Relaxed structures from a DFT study of a Si vacancy near the interface of pseudomorphic Si0.75Ge0.25 on Si(001)

They can include metastable forms and reference structures, such as a clean host or a free molecule. Learned potentials proposed many of the starting structures, and made any amorphous part.

A periodic cell (Ge30Si209, charge -1, net moment 1 μB), relaxed in r2SCAN:
239
Lattice="12.174 0 0 0 12.174 0 0 0 32.9198" pbc="T T T"
Si 7.914 0.6 0.692
Si 11.563 1.853 0.697
Si 3.038 3.032 0.715
Si 6.68 4.287 0.694
Ge 10.344 5.475 0.718
Si 1.83 6.683 0.713
Si 5.47 7.925 0.71
Ge 9.121 9.135 0.717
Ge 0.629 10.309 0.695
Si 4.269 11.565 0.719
Ge 0.013 0.026 2.093
Si 3.66 1.215 2.087
Ge 7.31 2.444 2.089
Si 10.969 3.633 2.11
Si 2.407 4.849 2.068
Si 6.105 6.108 2.062
Si 9.75 7.309 2.123
Si 1.231 8.479 2.112
Si 4.857 9.738 2.092
Si 8.473 10.979 2.092
Ge 4.249 5.495 3.447
Si 7.911 6.711 3.444
Si 1.864 0.609 3.474
Si 5.47 1.798 3.469
Si 9.163 3.031 3.484
Si 0.603 4.273 3.467
Si 11.581 7.894 3.48
Si 3.041 9.134 3.472
Si 6.671 10.354 3.467
Ge 10.307 11.568 3.502
Si 6.089 0.004 4.849
Si 7.295 8.517 4.798
Si 10.974 9.709 4.833
Si 2.466 10.972 4.832
Si 9.721 1.244 4.9
Ge 1.21 2.432 4.877
Ge 4.87 3.626 4.887
Ge 8.533 4.88 4.862
Si 0.004 6.077 4.862
Si 3.612 7.318 4.85
Si 7.89 0.64 6.233
Si 1.82 6.682 6.234
Ge 5.481 7.883 6.214
Ge 9.136 9.082 6.209
Ge 0.619 10.365 6.229
Si 4.26 11.615 6.21
Si 11.535 1.822 6.28
Si 3.029 3.048 6.294
Si 6.709 4.253 6.273
Si 10.383 5.467 6.261
Si 3.653 1.223 7.632
Si 7.305 2.438 7.631
Si 10.958 3.65 7.645
Si 2.428 4.878 7.633
Si 6.084 6.053 7.636
Si 9.724 7.255 7.628
Si 1.206 8.499 7.593
Ge 4.882 9.784 7.606
Ge 8.543 10.975 7.623
Si 12.173 0.021 7.653
Si 1.827 0.628 9.004
Si 5.476 1.852 8.99
Si 9.131 3.028 9.007
Si 0.61 4.267 9.012
Si 4.263 5.445 8.996
Si 7.912 6.649 8.988
Ge 11.553 7.922 9.019
Ge 3.003 9.149 9.005
Si 6.714 10.35 9.004
Si 10.378 11.57 9.041
Ge 6.119 0.016 10.377
Si 9.73 1.208 10.382
Si 1.244 2.454 10.373
Si 4.866 3.645 10.39
Si 8.495 4.841 10.366
Si 0.023 6.078 10.396
Ge 3.658 7.275 10.408
Ge 7.314 8.503 10.387
Si 10.953 9.762 10.444
Si 2.382 10.988 10.389
Si 7.943 0.628 11.79
Ge 11.581 1.803 11.77
Si 3.041 3.043 11.763
Si 6.698 4.246 11.755
Ge 10.327 5.5 11.76
Si 1.813 6.676 11.791
Si 5.494 7.87 11.799
Si 9.13 9.15 11.807
Si 0.616 10.352 11.798
Ge 4.228 11.587 11.772
Si 7.268 2.425 13.136
Si 2.469 4.872 13.142
Si 1.241 8.517 13.139
Si 3.692 1.265 13.165
Ge 10.95 3.655 13.226
Si 6.054 6.041 13.153
Si 9.672 7.313 13.172
Ge 4.883 9.713 13.186
Si 8.528 10.979 13.166
Si 0.04 12.16 13.196
Si 1.899 0.604 14.524
Si 9.037 3.071 14.542
Si 0.686 4.251 14.534
Si 4.303 5.309 14.543
Si 7.846 6.674 14.542
Ge 11.543 7.932 14.519
Si 10.365 11.572 14.525
Ge 5.395 2.148 14.634
Si 3.036 9.07 14.562
Si 6.714 10.408 14.564
Si 6.079 0.111 15.86
Ge 9.786 1.261 15.916
Si 8.228 4.794 15.937
Ge 12.117 6.032 15.935
Si 3.655 7.19 15.866
Si 7.276 8.531 15.895
Si 10.945 9.773 15.922
Si 2.468 10.943 15.895
Ge 1.517 2.508 15.952
Si 7.896 0.62 17.283
Si 11.702 1.882 17.283
Si 3.553 3.223 17.313
Si 6.225 4.111 17.286
Si 10.171 5.411 17.264
Si 1.837 6.672 17.293
Si 5.446 7.89 17.255
Si 9.11 9.126 17.261
Si 0.625 10.364 17.259
Si 4.298 11.59 17.253
Si 0.028 0.018 18.628
Si 3.719 1.253 18.63
Si 7.247 2.439 18.637
Si 10.947 3.655 18.633
Si 6.031 6.058 18.633
Si 9.709 7.287 18.617
Si 1.223 8.524 18.619
Si 4.867 9.741 18.61
Si 8.512 10.958 18.626
Si 2.494 4.868 18.657
Si 1.856 0.642 19.974
Si 9.109 3.04 19.978
Si 0.619 4.266 19.976
Si 7.887 6.675 19.977
Si 11.559 7.904 19.967
Si 3.044 9.146 19.988
Si 6.69 10.335 19.991
Si 10.352 11.572 19.973
Si 5.498 1.787 20.059
Si 4.249 5.525 20.064
Si 9.726 1.213 21.343
Si 1.215 2.444 21.348
Si 8.519 4.866 21.349
Si 0.009 6.093 21.343
Si 7.294 8.508 21.348
Si 10.956 9.737 21.333
Si 2.445 10.978 21.343
Si 4.87 3.654 21.37
Si 3.642 7.346 21.396
Si 6.098 12.139 21.395
Si 7.924 0.594 22.733
Si 11.558 1.828 22.704
Si 3.038 3.051 22.721
Si 6.699 4.259 22.724
Si 10.352 5.479 22.704
Si 1.814 6.712 22.73
Si 5.481 7.926 22.738
Si 9.129 9.125 22.702
Si 0.609 10.356 22.698
Si 4.257 11.558 22.735
Si 12.17 0.002 24.069
Si 3.648 1.222 24.082
Si 7.308 2.429 24.082
Si 10.955 3.653 24.072
Si 2.43 4.877 24.082
Si 6.088 6.088 24.084
Si 9.741 7.304 24.07
Si 1.208 8.537 24.083
Si 4.87 9.743 24.101
Si 8.531 10.945 24.086
Si 1.82 0.611 25.438
Si 5.477 1.826 25.441
Si 9.133 3.043 25.441
Si 0.605 4.264 25.44
Si 4.259 5.48 25.442
Si 7.918 6.696 25.44
Si 11.559 7.919 25.442
Si 3.038 9.132 25.448
Si 10.353 11.562 25.445
Si 6.7 10.35 25.451
Si 6.087 0.003 26.808
Si 9.741 1.218 26.806
Si 1.215 2.438 26.803
Si 4.869 3.652 26.802
Si 8.521 4.868 26.803
Si 12.17 6.09 26.803
Si 3.648 7.304 26.804
Si 7.308 8.52 26.806
Si 10.957 9.74 26.811
Si 2.432 10.962 26.805
Si 7.912 0.612 28.168
Si 11.566 1.829 28.17
Si 3.044 3.045 28.164
Si 6.693 4.259 28.166
Si 10.345 5.476 28.166
Si 1.824 6.697 28.166
Si 5.478 7.91 28.161
Si 9.129 9.133 28.171
Si 0.611 10.349 28.169
Si 4.258 11.568 28.168
Si 0.004 0.002 29.529
Si 3.652 1.222 29.532
Si 7.3 2.434 29.532
Si 10.956 3.654 29.536
Si 2.435 4.872 29.526
Si 6.079 6.084 29.526
Si 9.734 7.301 29.526
Si 1.221 8.524 29.529
Si 4.872 9.736 29.521
Si 8.52 10.961 29.532
Si 1.828 0.61 30.895
Si 5.474 1.828 30.901
Si 9.125 3.041 30.894
Si 0.615 4.264 30.892
Si 4.256 5.479 30.897
Si 7.902 6.697 30.884
Si 11.564 7.908 30.88
Si 3.054 9.125 30.89
Si 6.69 10.35 30.889
Si 10.351 11.574 30.888
Si 8.495 4.867 32.242
Si 0.019 6.097 32.248
Si 7.276 8.516 32.244
Si 10.953 9.736 32.224
Si 2.473 10.96 32.243
Si 9.742 1.219 32.262
Si 1.22 2.437 32.258
Si 4.857 3.654 32.266
Si 3.65 7.303 32.268
Si 6.086 12.172 32.261

A periodic cell (Ge30Si209, charge -1, net moment 1 μB), relaxed in r2SCAN:
239
Lattice="12.174 0 0 0 12.174 0 0 0 32.9198" pbc="T T T"
Si 7.914 0.601 0.693
Si 11.563 1.855 0.698
Si 3.037 3.034 0.716
Si 6.68 4.288 0.695
Ge 10.343 5.477 0.72
Si 1.829 6.686 0.714
Si 5.469 7.927 0.711
Ge 9.121 9.136 0.719
Ge 0.628 10.311 0.696
Si 4.268 11.567 0.719
Ge 0.012 0.027 2.095
Si 3.658 1.217 2.088
Ge 7.309 2.445 2.09
Si 10.969 3.636 2.113
Si 2.407 4.853 2.07
Si 6.105 6.111 2.063
Si 9.749 7.311 2.127
Si 1.229 8.482 2.116
Si 4.855 9.741 2.094
Si 8.473 10.98 2.095
Ge 4.248 5.501 3.45
Si 7.909 6.714 3.448
Si 1.862 0.613 3.477
Si 5.468 1.801 3.471
Si 9.162 3.033 3.486
Si 0.603 4.279 3.471
Si 11.579 7.898 3.486
Si 3.038 9.14 3.477
Si 6.669 10.357 3.47
Ge 10.306 11.571 3.507
Si 7.293 8.522 4.803
Si 10.971 9.713 4.843
Si 2.462 10.978 4.838
Si 6.086 0.007 4.851
Si 9.719 1.248 4.904
Ge 1.208 2.438 4.881
Ge 4.868 3.63 4.888
Ge 8.531 4.882 4.865
Si 0.004 6.083 4.87
Si 3.611 7.324 4.855
Si 7.886 0.646 6.236
Si 1.822 6.692 6.242
Ge 5.478 7.891 6.221
Ge 9.131 9.088 6.217
Ge 0.615 10.373 6.24
Si 4.259 11.62 6.215
Si 11.533 1.829 6.285
Si 3.029 3.054 6.297
Si 6.706 4.257 6.276
Si 10.38 5.469 6.265
Si 3.654 1.23 7.636
Si 7.3 2.443 7.636
Si 2.427 4.883 7.639
Si 6.079 6.058 7.64
Si 9.718 7.255 7.631
Si 1.21 8.51 7.606
Ge 4.88 9.793 7.618
Ge 8.535 10.983 7.632
Si 12.167 0.033 7.664
Si 10.956 3.654 7.654
Si 1.831 0.635 9.008
Si 5.473 1.86 9
Si 9.122 3.035 9.014
Si 0.611 4.27 9.017
Si 4.26 5.45 9.005
Si 7.902 6.653 8.992
Ge 11.549 7.924 9.015
Ge 3.008 9.159 9.028
Si 6.707 10.367 9.021
Si 10.365 11.587 9.049
Ge 6.113 0.036 10.404
Si 9.711 1.223 10.401
Si 1.252 2.457 10.378
Si 4.863 3.652 10.403
Si 8.48 4.845 10.373
Si 0.019 6.082 10.394
Ge 3.658 7.274 10.425
Ge 7.311 8.51 10.39
Si 10.949 9.768 10.428
Si 2.388 11.008 10.409
Ge 10.318 5.509 11.749
Si 7.922 0.66 11.834
Ge 11.585 1.802 11.758
Si 3.045 3.048 11.782
Si 6.687 4.252 11.777
Si 1.805 6.674 11.8
Si 5.496 7.879 11.812
Si 9.131 9.167 11.796
Si 0.608 10.348 11.784
Ge 4.226 11.621 11.815
Si 1.24 8.523 13.135
Si 3.666 1.298 13.232
Si 7.245 2.465 13.207
Ge 10.952 3.659 13.193
Si 2.451 4.865 13.157
Si 6.083 6.057 13.173
Si 9.688 7.337 13.154
Ge 4.881 9.723 13.196
Si 8.519 10.984 13.166
Si 0.014 12.142 13.175
Si 1.841 0.583 14.519
Si 9.075 3.08 14.538
Si 0.655 4.247 14.529
Si 4.266 5.442 14.521
Si 7.893 6.699 14.539
Ge 11.552 7.94 14.515
Si 10.352 11.564 14.524
Si 3.026 9.092 14.56
Si 6.716 10.4 14.567
Ge 5.385 2.113 14.764
Si 6.062 0.061 15.904
Ge 9.723 1.234 15.912
Ge 1.299 2.431 15.935
Si 8.445 4.865 15.924
Ge 0.008 6.059 15.928
Si 3.665 7.254 15.897
Si 7.3 8.538 15.899
Si 10.945 9.771 15.922
Si 2.442 10.943 15.9
Si 3.259 3.074 17.182
Si 6.553 4.184 17.176
Si 7.876 0.595 17.299
Si 11.587 1.834 17.297
Si 10.296 5.449 17.277
Si 1.867 6.678 17.3
Si 5.481 7.895 17.26
Si 9.125 9.125 17.271
Si 0.615 10.351 17.268
Si 4.269 11.556 17.267
Si 3.673 1.236 18.602
Si 7.284 2.456 18.609
Si 10.952 3.648 18.645
Si 2.49 4.817 18.599
Si 6.081 6.031 18.582
Si 9.732 7.292 18.628
Si 1.226 8.516 18.628
Si 4.87 9.724 18.622
Si 8.517 10.946 18.64
Si 0.009 12.172 18.64
Si 1.847 0.617 19.978
Si 5.486 1.815 19.99
Si 9.117 3.032 19.987
Si 0.634 4.255 19.968
Si 4.272 5.473 19.986
Si 7.895 6.674 19.969
Si 11.568 7.902 19.983
Si 3.048 9.127 19.994
Si 6.691 10.332 19.995
Si 10.35 11.557 19.993
Si 1.222 2.432 21.345
Si 4.875 3.645 21.349
Si 8.52 4.862 21.345
Si 0.013 6.076 21.341
Si 3.656 7.295 21.35
Si 7.301 8.502 21.346
Si 2.442 10.96 21.348
Si 9.737 1.21 21.352
Si 10.96 9.728 21.35
Si 6.091 12.166 21.354
Si 7.916 0.597 22.717
Si 11.569 1.821 22.708
Si 3.046 3.042 22.711
Si 6.698 4.253 22.714
Si 10.353 5.471 22.701
Si 1.829 6.692 22.712
Si 5.478 7.905 22.715
Si 9.13 9.118 22.709
Si 0.613 10.345 22.709
Si 4.265 11.562 22.716
Si 3.653 1.215 24.075
Si 7.307 2.426 24.076
Si 10.958 3.647 24.071
Si 2.436 4.865 24.075
Si 6.089 6.079 24.077
Si 9.744 7.294 24.071
Si 1.22 8.518 24.074
Si 4.872 9.734 24.076
Si 8.525 10.946 24.076
Si 0.002 12.17 24.073
Si 1.827 0.607 25.437
Si 5.479 1.821 25.437
Si 9.133 3.037 25.437
Si 0.609 4.259 25.437
Si 4.262 5.473 25.438
Si 7.917 6.688 25.436
Si 11.566 7.909 25.436
Si 3.045 9.128 25.437
Si 6.697 10.341 25.439
Si 10.351 11.561 25.438
Si 9.741 1.214 26.804
Si 1.218 2.434 26.802
Si 4.87 3.647 26.8
Si 8.521 4.862 26.801
Si 0 6.084 26.802
Si 3.653 7.301 26.798
Si 7.309 8.515 26.8
Si 10.959 9.735 26.801
Si 2.437 10.956 26.799
Si 6.087 12.169 26.8
Si 7.911 0.606 28.164
Si 11.567 1.827 28.167
Si 3.045 3.043 28.164
Si 6.694 4.255 28.165
Si 10.346 5.472 28.164
Si 1.828 6.696 28.162
Si 5.48 7.907 28.158
Si 9.132 9.13 28.165
Si 0.612 10.347 28.162
Si 4.26 11.564 28.165
Si 0.005 -0.001 29.526
Si 3.653 1.219 29.53
Si 7.3 2.429 29.53
Si 10.957 3.651 29.535
Si 2.437 4.871 29.525
Si 6.08 6.082 29.525
Si 9.735 7.299 29.523
Si 1.222 8.523 29.526
Si 4.873 9.733 29.52
Si 8.522 10.958 29.529
Si 1.828 0.609 30.894
Si 5.474 1.827 30.901
Si 9.124 3.039 30.893
Si 0.616 4.264 30.892
Si 4.256 5.479 30.898
Si 7.903 6.696 30.884
Si 11.564 7.908 30.878
Si 3.054 9.125 30.889
Si 6.692 10.349 30.888
Si 10.352 11.573 30.886
Si 8.495 4.867 32.241
Si 0.019 6.097 32.248
Si 7.276 8.515 32.245
Si 10.953 9.735 32.224
Si 2.472 10.96 32.243
Si 9.743 1.219 32.262
Si 1.22 2.438 32.257
Si 4.857 3.654 32.266
Si 3.65 7.304 32.269
Si 6.086 12.171 32.261

A periodic cell (Ge30Si209), relaxed in r2SCAN:
239
Lattice="12.174 0 0 0 12.174 0 0 0 32.9198" pbc="T T T"
Si 7.915 0.599 0.696
Si 11.563 1.853 0.701
Si 3.038 3.032 0.718
Si 6.68 4.288 0.698
Ge 10.344 5.477 0.723
Si 1.829 6.686 0.716
Si 5.469 7.928 0.715
Ge 9.121 9.136 0.722
Ge 0.629 10.309 0.699
Si 4.27 11.564 0.724
Ge 0.012 0.025 2.101
Si 3.658 1.215 2.093
Ge 7.31 2.444 2.094
Si 10.969 3.634 2.117
Si 2.408 4.852 2.072
Si 6.107 6.111 2.068
Si 9.752 7.312 2.133
Si 1.23 8.482 2.121
Si 4.858 9.74 2.104
Si 8.473 10.979 2.102
Si 1.862 0.61 3.485
Si 5.469 1.798 3.476
Si 9.163 3.03 3.492
Si 0.603 4.278 3.475
Ge 4.25 5.499 3.453
Si 7.913 6.712 3.456
Si 11.581 7.898 3.496
Si 3.037 9.139 3.487
Si 6.674 10.352 3.482
Ge 10.307 11.568 3.516
Si 7.303 8.516 4.82
Si 6.086 0.003 4.86
Si 9.72 1.246 4.915
Ge 1.209 2.437 4.888
Ge 4.87 3.628 4.893
Ge 8.535 4.879 4.872
Si 0.007 6.079 4.878
Si 3.615 7.321 4.862
Si 10.974 9.712 4.857
Si 2.459 10.977 4.854
Si 7.885 0.641 6.246
Si 1.827 6.686 6.249
Ge 5.483 7.886 6.232
Ge 9.144 9.075 6.243
Si 4.258 11.616 6.228
Si 11.534 1.832 6.295
Si 3.031 3.052 6.302
Si 6.708 4.254 6.281
Si 10.384 5.462 6.277
Ge 0.611 10.377 6.264
Si 3.654 1.23 7.646
Si 7.3 2.442 7.645
Si 2.433 4.878 7.648
Si 1.213 8.5 7.614
Ge 4.882 9.787 7.632
Ge 8.536 10.979 7.644
Si 12.16 0.046 7.688
Si 10.958 3.653 7.673
Si 6.083 6.051 7.651
Si 9.738 7.236 7.663
Si 1.834 0.642 9.027
Si 5.473 1.862 9.009
Si 9.118 3.034 9.029
Si 0.622 4.266 9.034
Si 4.266 5.44 9.017
Si 7.906 6.641 9.01
Ge 3.009 9.142 9.037
Si 6.71 10.36 9.036
Ge 11.581 7.896 9.052
Si 10.351 11.598 9.072
Ge 6.112 0.039 10.411
Si 9.68 1.234 10.44
Si 1.258 2.465 10.407
Si 4.866 3.647 10.424
Si 8.484 4.837 10.401
Ge 3.666 7.259 10.442
Ge 7.317 8.501 10.403
Si 10.954 9.764 10.418
Si 2.377 10.993 10.404
Si 0.078 6.056 10.456
Ge 11.578 1.798 11.767
Si 3.057 3.055 11.823
Si 6.677 4.261 11.813
Ge 10.334 5.51 11.757
Si 5.498 7.872 11.822
Si 9.14 9.182 11.786
Si 0.606 10.323 11.779
Ge 4.225 11.583 11.793
Si 7.871 0.684 11.89
Si 1.889 6.618 11.897
Si 9.732 7.366 13.135
Si 1.262 8.509 13.139
Si 3.594 1.228 13.199
Ge 10.957 3.661 13.199
Si 6.118 6.081 13.206
Ge 4.88 9.712 13.191
Si 8.506 10.986 13.166
Si 12.15 12.11 13.158
Si 7.169 2.503 13.301
Si 2.607 4.819 13.329
Si 1.786 0.527 14.501
Si 0.677 4.238 14.541
Si 7.949 6.752 14.51
Ge 11.577 7.946 14.518
Si 10.33 11.557 14.524
Si 9.065 3.097 14.557
Si 3.037 9.09 14.554
Si 6.713 10.374 14.552
Ge 5.216 1.949 14.817
Si 4.519 5.388 14.793
Ge 9.705 1.233 15.905
Ge 1.244 2.374 15.904
Si 8.486 4.933 15.892
Ge 0.026 6.061 15.924
Si 3.701 7.287 15.917
Si 7.312 8.548 15.905
Si 10.944 9.772 15.919
Si 2.431 10.919 15.903
Si 6.041 12.158 15.931
Si 3.276 2.906 17.049
Si 6.471 4.423 17.009
Si 7.845 0.627 17.284
Si 11.557 1.815 17.305
Si 10.314 5.479 17.283
Si 1.892 6.673 17.285
Si 5.488 7.961 17.283
Si 9.126 9.153 17.274
Si 0.608 10.336 17.271
Si 4.247 11.513 17.287
Si 7.17 2.55 18.465
Si 2.568 4.767 18.487
Si 3.661 1.191 18.602
Si 10.946 3.655 18.625
Si 6.087 6.114 18.594
Si 9.742 7.321 18.629
Si 1.234 8.503 18.628
Si 8.5 10.978 18.636
Si 12.168 12.158 18.64
Si 4.866 9.736 18.664
Si 9.048 3.072 19.901
Si 0.677 4.232 19.9
Si 1.823 0.609 19.976
Si 5.475 1.843 19.952
Si 4.275 5.467 19.956
Si 7.915 6.702 19.973
Si 11.577 7.909 19.983
Si 3.039 9.122 20.005
Si 6.693 10.356 20.006
Si 10.332 11.565 19.991
Si 6.091 0.025 21.336
Si 9.693 1.245 21.298
Si 1.22 2.438 21.327
Si 4.871 3.653 21.335
Si 8.513 4.87 21.326
Si 0.041 6.06 21.298
Si 3.648 7.282 21.337
Si 7.299 8.519 21.348
Si 10.955 9.736 21.346
Si 2.437 10.961 21.347
Si 7.911 0.615 22.705
Si 11.54 1.843 22.667
Si 3.042 3.048 22.699
Si 6.695 4.259 22.702
Si 10.369 5.461 22.666
Si 1.826 6.688 22.703
Si 5.473 7.903 22.702
Si 9.131 9.123 22.707
Si 0.604 10.355 22.705
Si 4.264 11.579 22.7
Si 12.156 0.016 24.048
Si 9.753 7.288 24.048
Si 3.647 1.224 24.067
Si 7.304 2.437 24.07
Si 10.955 3.653 24.059
Si 2.433 4.867 24.07
Si 6.088 6.083 24.069
Si 1.216 8.521 24.062
Si 4.869 9.741 24.056
Si 8.521 10.957 24.064
Si 1.813 0.618 25.42
Si 5.475 1.827 25.431
Si 9.131 3.044 25.43
Si 0.605 4.261 25.43
Si 4.261 5.477 25.431
Si 7.924 6.688 25.422
Si 11.566 7.909 25.426
Si 3.043 9.134 25.423
Si 6.694 10.346 25.425
Si 10.345 11.57 25.428
Si 9.737 1.22 26.799
Si 1.213 2.438 26.797
Si 4.868 3.652 26.797
Si 8.521 4.866 26.797
Si 12.172 6.087 26.796
Si 3.652 7.308 26.788
Si 7.312 8.518 26.785
Si 10.956 9.74 26.789
Si 2.427 10.962 26.784
Si 6.082 12.172 26.792
Si 5.482 7.91 28.148
Si 7.907 0.609 28.158
Si 11.564 1.829 28.165
Si 3.043 3.045 28.16
Si 6.693 4.258 28.162
Si 10.346 5.476 28.161
Si 1.828 6.699 28.156
Si 9.131 9.133 28.157
Si 0.609 10.349 28.154
Si 4.253 11.568 28.155
Si 0.004 0 29.522
Si 3.651 1.22 29.527
Si 7.298 2.432 29.528
Si 10.955 3.654 29.534
Si 2.436 4.874 29.523
Si 6.079 6.086 29.522
Si 9.733 7.303 29.52
Si 1.22 8.525 29.521
Si 4.872 9.736 29.511
Si 8.52 10.96 29.524
Si 1.827 0.608 30.893
Si 5.473 1.827 30.9
Si 9.124 3.04 30.893
Si 0.615 4.265 30.891
Si 4.256 5.481 30.897
Si 7.902 6.699 30.883
Si 11.563 7.909 30.876
Si 3.054 9.126 30.885
Si 6.689 10.35 30.884
Si 10.351 11.573 30.884
Si 8.495 4.868 32.242
Si 0.018 6.099 32.249
Si 7.274 8.518 32.246
Si 10.953 9.736 32.225
Si 2.474 10.959 32.244
Si 9.742 1.218 32.263
Si 1.22 2.437 32.258
Si 4.857 3.654 32.267
Si 3.65 7.306 32.269
Si 6.086 12.171 32.262

A periodic cell (Ge30Si209), relaxed in r2SCAN:
239
Lattice="12.174 0 0 0 12.174 0 0 0 32.9198" pbc="T T T"
Si 7.914 0.6 0.691
Si 11.564 1.855 0.695
Si 3.038 3.032 0.714
Si 6.679 4.287 0.694
Ge 10.343 5.475 0.717
Si 1.83 6.684 0.711
Si 5.469 7.926 0.709
Ge 9.12 9.135 0.715
Ge 0.629 10.31 0.693
Si 4.27 11.565 0.718
Ge 0.014 0.026 2.088
Si 3.661 1.215 2.084
Ge 7.309 2.444 2.087
Si 10.968 3.634 2.108
Si 2.407 4.85 2.066
Si 6.103 6.109 2.059
Si 9.749 7.309 2.12
Si 1.231 8.481 2.109
Si 4.857 9.739 2.09
Si 8.472 10.979 2.089
Ge 4.247 5.497 3.444
Si 7.909 6.713 3.439
Si 1.865 0.609 3.469
Si 5.47 1.798 3.467
Si 9.162 3.031 3.48
Si 0.602 4.275 3.463
Si 11.58 7.895 3.474
Si 3.039 9.136 3.469
Si 6.671 10.354 3.464
Ge 10.307 11.57 3.495
Si 6.089 0.003 4.845
Si 3.61 7.32 4.846
Si 7.296 8.519 4.795
Si 10.973 9.711 4.825
Si 2.464 10.973 4.829
Si 9.721 1.243 4.894
Ge 1.21 2.432 4.869
Ge 4.869 3.627 4.882
Ge 8.53 4.882 4.853
Si 0.004 6.08 4.857
Si 7.891 0.638 6.228
Si 10.379 5.471 6.249
Si 1.818 6.687 6.23
Ge 5.479 7.885 6.208
Ge 9.139 9.086 6.202
Ge 0.614 10.364 6.223
Si 4.26 11.615 6.204
Si 11.536 1.821 6.269
Si 3.027 3.049 6.286
Si 6.708 4.254 6.265
Si 12.163 0.019 7.645
Si 3.649 1.223 7.622
Si 7.305 2.438 7.621
Si 10.956 3.652 7.624
Si 2.425 4.88 7.625
Si 6.086 6.056 7.627
Si 9.731 7.26 7.619
Si 1.203 8.503 7.592
Ge 4.881 9.786 7.602
Ge 8.543 10.973 7.621
Si 1.82 0.622 8.988
Si 5.473 1.852 8.976
Si 9.136 3.027 8.988
Si 0.599 4.272 8.992
Si 4.262 5.449 8.984
Si 7.916 6.659 8.97
Ge 11.554 7.924 9.021
Ge 3.003 9.154 9.001
Si 6.712 10.348 9.001
Si 10.373 11.569 9.043
Si 1.216 2.448 10.336
Si 8.519 4.852 10.331
Ge 6.115 0.021 10.369
Si 9.723 1.216 10.381
Si 4.864 3.645 10.372
Si 0.028 6.074 10.394
Ge 3.66 7.277 10.4
Ge 7.319 8.502 10.385
Si 10.952 9.763 10.447
Si 2.373 10.991 10.386
Si 3.01 3.039 11.709
Si 6.719 4.27 11.702
Si 7.931 0.633 11.788
Ge 11.577 1.801 11.765
Ge 10.329 5.506 11.756
Si 1.823 6.672 11.788
Si 5.491 7.878 11.791
Si 9.125 9.159 11.811
Si 0.617 10.345 11.802
Ge 4.23 11.577 11.762
Si 3.619 1.266 13.121
Si 7.297 2.482 13.105
Si 2.46 4.837 13.122
Si 6.09 6.039 13.127
Si 1.246 8.502 13.142
Ge 10.953 3.659 13.216
Si 9.678 7.321 13.17
Ge 4.881 9.713 13.192
Si 8.519 10.994 13.169
Si 0.028 12.153 13.192
Si 1.883 0.568 14.532
Ge 5.351 2.2 14.494
Si 0.687 4.232 14.536
Si 4.364 5.168 14.466
Si 7.849 6.708 14.543
Ge 11.548 7.927 14.523
Si 10.357 11.576 14.53
Si 9.045 3.098 14.55
Si 3.06 8.993 14.563
Si 6.688 10.475 14.562
Si 6.04 0.203 15.89
Ge 9.778 1.27 15.917
Si 8.249 4.828 15.947
Ge 12.128 6.023 15.935
Si 3.7 7.075 15.874
Si 7.265 8.576 15.897
Si 10.945 9.772 15.921
Si 2.477 10.892 15.895
Ge 1.496 2.478 15.961
Si 7.891 0.649 17.293
Si 11.686 1.875 17.296
Si 3.497 3.182 17.349
Si 6.291 4.145 17.334
Si 10.189 5.419 17.277
Si 1.85 6.646 17.294
Si 5.456 7.88 17.256
Si 9.109 9.136 17.264
Si 0.626 10.352 17.262
Si 4.279 11.594 17.261
Si 0.026 0.009 18.633
Si 10.948 3.655 18.645
Si 9.713 7.295 18.623
Si 1.234 8.512 18.615
Si 4.868 9.736 18.607
Si 8.503 10.966 18.625
Si 3.702 1.234 18.665
Si 7.261 2.449 18.671
Si 2.488 4.858 18.68
Si 6.048 6.076 18.665
Si 1.839 0.633 19.999
Si 9.121 3.044 20.005
Si 0.615 4.26 19.997
Si 7.905 6.682 20
Si 11.567 7.902 19.968
Si 3.045 9.146 19.99
Si 6.689 10.333 19.992
Si 10.347 11.572 19.976
Si 5.497 1.788 20.071
Si 4.253 5.521 20.073
Si 10.957 9.736 21.334
Si 9.732 1.209 21.357
Si 1.211 2.441 21.368
Si 4.872 3.653 21.384
Si 8.525 4.868 21.369
Si 0.008 6.094 21.353
Si 3.643 7.346 21.399
Si 7.298 8.513 21.36
Si 2.442 10.97 21.356
Si 6.098 12.136 21.4
Si 7.925 0.591 22.739
Si 11.557 1.825 22.722
Si 3.038 3.05 22.733
Si 6.701 4.258 22.736
Si 10.357 5.48 22.721
Si 1.816 6.712 22.736
Si 5.482 7.926 22.743
Si 9.135 9.127 22.71
Si 0.605 10.353 22.706
Si 4.257 11.557 22.741
Si 3.649 1.219 24.089
Si 7.309 2.427 24.09
Si 10.956 3.653 24.085
Si 2.43 4.878 24.089
Si 6.088 6.088 24.092
Si 9.742 7.306 24.081
Si 1.207 8.536 24.09
Si 4.87 9.742 24.106
Si 8.534 10.944 24.094
Si 12.171 12.172 24.081
Si 1.822 0.61 25.446
Si 5.479 1.825 25.447
Si 9.133 3.042 25.449
Si 0.607 4.264 25.449
Si 4.26 5.48 25.448
Si 7.918 6.696 25.447
Si 11.56 7.919 25.451
Si 3.038 9.132 25.452
Si 6.701 10.349 25.455
Si 10.354 11.562 25.454
Si 6.088 0.002 26.812
Si 9.742 1.218 26.813
Si 1.216 2.437 26.809
Si 4.869 3.652 26.806
Si 8.521 4.867 26.809
Si 12.17 6.09 26.81
Si 3.648 7.305 26.808
Si 7.308 8.52 26.811
Si 10.957 9.74 26.818
Si 2.433 10.961 26.811
Si 7.912 0.611 28.172
Si 11.568 1.829 28.174
Si 3.045 3.044 28.169
Si 6.692 4.259 28.17
Si 10.345 5.475 28.171
Si 1.825 6.697 28.17
Si 5.478 7.91 28.165
Si 9.13 9.133 28.176
Si 0.612 10.349 28.173
Si 4.26 11.567 28.172
Si 0.005 0.002 29.532
Si 3.653 1.221 29.535
Si 7.3 2.434 29.535
Si 10.956 3.654 29.54
Si 2.436 4.872 29.529
Si 6.078 6.084 29.529
Si 9.733 7.301 29.529
Si 1.222 8.524 29.533
Si 4.872 9.736 29.524
Si 8.52 10.961 29.535
Si 1.829 0.61 30.896
Si 5.475 1.828 30.903
Si 9.124 3.041 30.895
Si 0.616 4.264 30.894
Si 4.256 5.479 30.899
Si 7.902 6.696 30.886
Si 11.564 7.908 30.881
Si 3.054 9.125 30.891
Si 6.691 10.35 30.891
Si 10.351 11.574 30.889
Si 8.494 4.867 32.242
Si 0.019 6.097 32.249
Si 7.275 8.515 32.245
Si 10.953 9.736 32.224
Si 2.473 10.961 32.243
Si 9.742 1.219 32.262
Si 1.22 2.438 32.258
Si 4.857 3.654 32.266
Si 3.65 7.304 32.268
Si 6.086 12.172 32.261
